Relaxed crystal structures

W4CoIr3 (Pmm2), relaxed in r2SCAN:
{"group": "Pmm2", "cell": {"a": 4.434, "b": 5.477, "c": 4.773}, "sites": [["Co", "1a", 0, 0, 0.825], ["Ir", "1b", 0, 0.5, 0.8297], ["Ir", "1c", 0.5, 0, 0.1731], ["Ir", "1d", 0.5, 0.5, 0.1843], ["W", "2g", 0, 0.2455, 0.3358], ["W", "2h", 0.5, 0.2489, 0.6854]]}

Mo4CoIr3 (Pmm2), relaxed in r2SCAN:
{"group": "Pmm2", "cell": {"a": 4.405, "b": 5.46, "c": 4.772}, "sites": [["Co", "1a", 0, 0, 0.825], ["Ir", "1b", 0, 0.5, 0.8281], ["Ir", "1c", 0.5, 0, 0.1693], ["Ir", "1d", 0.5, 0.5, 0.1791], ["Mo", "2g", 0, 0.2455, 0.3343], ["Mo", "2h", 0.5, 0.2476, 0.6812]]}

Tc5CoIr2 (Amm2), relaxed in r2SCAN:
{"group": "Amm2", "cell": {"a": 4.273, "b": 5.43, "c": 9.452}, "sites": [["Ir", "2a", 0, 0, 0.3333], ["Co", "2a", 0, 0, 0.8345], ["Tc", "4d", 0, 0.2467, 0.0778], ["Ir", "2b", 0.5, 0, 0.6696], ["Tc", "2b", 0.5, 0, 0.1608], ["Tc", "4e", 0.5, 0.2366, 0.9128]]}

WTc4CoIr2 (Amm2), relaxed in r2SCAN:
{"group": "Amm2", "cell": {"a": 4.306, "b": 5.453, "c": 9.524}, "sites": [["Ir", "2a", 0, 0, 0.3333], ["Co", "2a", 0, 0, 0.8364], ["Tc", "4d", 0, 0.2467, 0.075], ["Ir", "2b", 0.5, 0, 0.6703], ["W", "2b", 0.5, 0, 0.1625], ["Tc", "4e", 0.5, 0.2358, 0.9137]]}

W2CoIr3 (P21/m), relaxed in r2SCAN:
{"group": "P2_1/m", "cell": {"a": 8.183, "b": 4.352, "c": 5.479, "beta": 119.83}, "sites": [["Co", "2e", 0.1114, 0.25, 0.3333], ["W", "2e", 0.4363, 0.25, 0.3273], ["W", "2e", 0.7843, 0.25, 0.3367], ["Ir", "2e", 0.1037, 0.25, 0.8228], ["Ir", "2e", 0.4404, 0.25, 0.8248], ["Ir", "2e", 0.7812, 0.25, 0.8246]]}

Tc4CoIr3 (Amm2), relaxed in r2SCAN:
{"group": "Amm2", "cell": {"a": 4.298, "b": 5.383, "c": 9.466}, "sites": [["Ir", "2a", 0, 0, 0.3333], ["Co", "2a", 0, 0, 0.8356], ["Tc", "4d", 0, 0.2492, 0.081], ["Ir", "2b", 0.5, 0, 0.671], ["Ir", "2b", 0.5, 0, 0.166], ["Tc", "4e", 0.5, 0.241, 0.916]]}

Ta2CoIr3 (I41md), relaxed in r2SCAN:
{"group": "I4_1md", "cell": {"a": 3.829, "c": 23.984}, "sites": [["Co", "4a", 0, 0, 0.25], ["Ir", "4a", 0, 0, 0.7503], ["Ta", "4a", 0, 0, 0.0772], ["Ta", "4a", 0, 0, 0.9234], ["Ir", "4a", 0, 0, 0.418], ["Ir", "4a", 0, 0, 0.5823]]}

W2CoIr3 (P21/m), relaxed in r2SCAN:
{"group": "P2_1/m", "cell": {"a": 4.748, "b": 4.339, "c": 8.214, "beta": 90.18}, "sites": [["W", "2e", 0.1618, 0.25, 0.1532], ["W", "2e", 0.6705, 0.25, 0.3404], ["Co", "2e", 0.1603, 0.25, 0.828], ["Ir", "2e", 0.1678, 0.25, 0.497], ["Ir", "2e", 0.6721, 0.25, 0.0087], ["Ir", "2e", 0.6639, 0.25, 0.6761]]}

Tc6CoIr3 (P21/m), relaxed in r2SCAN:
{"group": "P2_1/m", "cell": {"a": 13.531, "b": 4.301, "c": 5.45, "beta": 119.87}, "sites": [["Co", "2e", 0.0666, 0.25, 0.3298], ["Ir", "2e", 0.2618, 0.25, 0.3281], ["Ir", "2e", 0.464, 0.25, 0.3307], ["Tc", "2e", 0.6678, 0.25, 0.3269], ["Ir", "2e", 0.8726, 0.25, 0.3427], ["Tc", "2e", 0.0635, 0.25, 0.8341], ["Tc", "2e", 0.2649, 0.25, 0.8325], ["Tc", "2e", 0.4659, 0.25, 0.8346], ["Tc", "2e", 0.6679, 0.25, 0.8382], ["Tc", "2e", 0.8741, 0.25, 0.8391]]}
